Relaxed surfaces of CdScBi (P4/nmm)

Miller indices refer to the conventional cell with roughly a = 4.2 Å, c = 7.8 Å. A slab's termination, or an adsorbate's site, needn't be the most stable one. Unless it was free, the lattice is the bulk crystal's, which may come from another functional.

A (001) slab (4 Bi, 4 Cd and 4 Sc atoms), relaxed in r2SCAN+rVV10 with the first 4 atoms held:
12
Lattice="4.1696 0 0 0 4.1696 0 0 0 29.3733" pbc="T T F"
Bi 3.127 3.127 13.237
Sc 1.042 1.042 13.305
Cd 3.127 1.042 16.068
Cd 1.042 3.127 16.068
Cd 3.127 1.042 7.393
Cd 1.042 3.127 7.393
Bi 1.042 1.042 10.229
Sc 3.127 3.127 10.267
Bi 1.042 1.042 18.849
Sc 3.127 3.127 19.02
Sc 1.042 1.042 21.791
Bi 3.127 3.127 22.1
